Relaxed surfaces of Cs4AlGaBi4 (P21/m)

Miller indices refer to the conventional cell with roughly a = 9.6 Å, b = 11.5 Å, c = 8.7 Å, beta = 103.6°. A slab's termination, or an adsorbate's site, needn't be the most stable one. Unless it was free, the lattice is the bulk crystal's, which may come from another functional.

A (100) slab (4 Al, 16 Bi, 16 Cs and 4 Ga atoms), relaxed in r2SCAN:
40
Lattice="8.6637 0 0 0 11.5437 0 0 0 33.8715" pbc="T T F"
Bi 0.383 8.658 8.419
Bi 6.001 8.658 8.487
Cs 3.195 0.01 9.744
Cs 3.195 5.762 9.744
Cs 7.601 0.354 10.081
Cs 7.601 5.418 10.081
Ga 0.903 8.658 11.026
Al 5.556 8.658 11.128
Bi 5.271 2.886 11.802
Bi 1.052 2.886 12.183
Bi 3.183 8.658 12.472
Bi 7.619 8.658 12.842
Al 7.344 2.886 13.522
Ga 3.326 2.886 13.609
Cs 5.297 6.272 14.728
Cs 5.297 11.043 14.728
Cs 1.112 6.099 14.806
Cs 1.112 11.217 14.806
Bi 3.812 2.886 16.231
Bi 6.914 2.886 16.184
Bi 6.822 8.658 17.64
Bi 3.721 8.658 17.688
Cs 0.859 0.327 19.066
Cs 5.338 0.5 19.144
Cs 5.338 5.272 19.144
Cs 0.859 5.445 19.066
Al 3.29 8.658 20.35
Ga 7.309 8.658 20.262
Bi 3.016 2.886 21.029
Bi 7.451 2.886 21.4
Bi 0.919 8.658 21.689
Bi 5.364 8.658 22.07
Al 5.079 2.886 22.743
Ga 1.068 2.886 22.845
Cs 3.034 6.125 23.79
Cs 3.034 11.19 23.79
Cs 7.44 5.782 24.127
Cs 7.44 11.534 24.127
Bi 4.634 2.886 25.384
Bi 1.588 2.886 25.453

A (110) slab (4 Al, 16 Bi, 16 Cs and 4 Ga atoms), relaxed in r2SCAN:
40
Lattice="8.6637 0 0 -2.2309 14.7924 0 0 0 28.0344" pbc="T T F"
Cs 5.314 2.997 8.285
Cs 0.916 10.293 8.308
Cs 5.35 10.466 8.326
Bi 3.084 13.626 8.258
Bi -1.209 13.878 8.562
Cs 1.021 3.118 9.011
Bi 3.755 6.692 8.994
Bi 6.827 6.686 8.974
Ga 1.098 14.64 9.709
Al 5.115 14.618 9.693
Ga 7.33 8.283 11.045
Al 3.281 8.319 11.074
Bi 3.792 1.543 11.739
Bi 6.892 1.542 11.736
Bi 0.95 9.234 12.12
Bi 5.335 9.469 12.357
Cs 0.885 5.228 12.519
Cs 5.324 5.186 12.507
Cs 3.064 12.642 12.537
Cs -1.158 12.789 12.572
Cs 0.898 1.338 15.462
Cs 5.339 1.486 15.498
Cs -1.145 8.899 15.515
Cs 3.08 8.942 15.527
Bi 3.069 4.658 15.677
Bi 7.454 4.893 15.914
Bi 1.512 12.585 16.298
Bi 4.612 12.584 16.295
Ga 1.074 5.844 16.99
Al 5.123 5.808 16.96
Al 1.058 14.302 18.341
Ga 5.075 14.28 18.326
Bi 4.649 7.436 19.041
Cs -1.281 11.009 19.023
Bi 1.576 7.442 19.06
Bi 0.949 0.249 19.472
Cs 3.054 3.661 19.708
Cs 7.488 3.834 19.727
Cs 3.09 11.131 19.75
Bi 5.32 0.501 19.776

A (010) slab (2 Al, 8 Bi, 8 Cs and 2 Ga atoms), relaxed in r2SCAN with the first 4 atoms held:
20
Lattice="8.6637 0 0 -2.2309 9.2498 0 0 0 27.0397" pbc="T T F"
Cs 3.134 6.762 13.078
Cs -1.084 6.931 13.054
Cs 7.517 2.318 13.986
Cs 3.298 2.488 13.962
Cs -0.995 6.878 8.384
Cs 3.24 6.079 8.926
Ga 5.57 1.49 10.415
Al 0.947 1.422 10.458
Bi 5.317 8.955 10.478
Bi 3.294 0.077 10.575
Bi 0.472 4.056 10.729
Bi 6.069 4.092 10.681
Bi 5.96 5.194 16.311
Bi 0.363 5.158 16.358
Bi 3.139 9.173 16.465
Bi 1.115 0.295 16.561
Ga 0.863 7.76 16.625
Al 5.486 7.828 16.581
Cs 3.193 3.17 18.114
Cs 7.427 2.372 18.655

A (120) slab (6 Al, 24 Bi, 24 Cs and 6 Ga atoms), relaxed in r2SCAN with the first 24 atoms held:
60
Lattice="8.6637 0 0 4.2019 21.8058 0 0 0 30.5365" pbc="T T F"
Bi 4.666 20.697 12.54
Bi 10.231 20.719 12.553
Bi 3.737 10.692 13.1
Bi 6.837 10.671 13.087
Cs 5.286 7.005 13.652
Cs 9.731 7.137 13.762
Cs 11.719 17.415 14.442
Al 3.28 12.937 14.501
Ga 7.321 12.89 14.471
Cs 7.5 17.572 14.512
Bi 5.298 3.036 15.126
Bi 9.603 14.089 15.22
Bi 1.031 3.342 15.317
Bi 5.336 14.395 15.411
Al 7.354 4.494 16.036
Cs 7.336 21.665 16.024
Cs 7.579 0.016 16.094
Ga 3.314 4.541 16.065
Cs 9.567 10.294 16.774
Cs 5.349 10.426 16.884
Bi 6.897 6.739 17.436
Bi 3.798 6.76 17.45
Bi 4.606 18.518 17.983
Bi 10.17 18.54 17.997
Bi 9.035 2.7 8.341
Bi 5.973 2.678 8.406
Cs 11.746 20.934 8.762
Cs 7.438 21.365 9.245
Cs 5.299 9.164 9.507
Al 5.493 4.984 9.629
Ga 9.546 4.975 9.571
Bi 11.755 17.053 10.099
Cs 9.749 9.374 10.215
Bi 7.46 17.392 10.313
Bi 3.163 6.192 10.361
Bi 7.545 6.433 10.61
Al 5.123 18.44 11.16
Ga 9.764 18.474 11.178
Cs 5.349 14.196 11.298
Cs 9.533 14.189 11.28
Cs 3.112 2.559 11.896
Cs 7.589 2.539 12.051
Cs 3.045 14.892 18.486
Cs 7.522 14.872 18.64
Cs 5.286 3.235 19.239
Cs 1.102 3.242 19.256
Ga 5.072 20.762 19.359
Al 9.713 20.797 19.376
Bi 3.089 10.998 19.927
Bi 3.175 0.039 20.224
Bi 7.471 11.239 20.175
Cs 9.55 8.057 20.322
Bi 7.543 0.378 20.438
Al 5.141 12.447 20.908
Cs 5.336 8.267 21.03
Ga 9.753 12.456 20.966
Cs 7.399 17.871 21.291
Cs 11.754 18.303 21.774
Bi 4.661 14.753 22.131
Bi 10.263 14.731 22.196
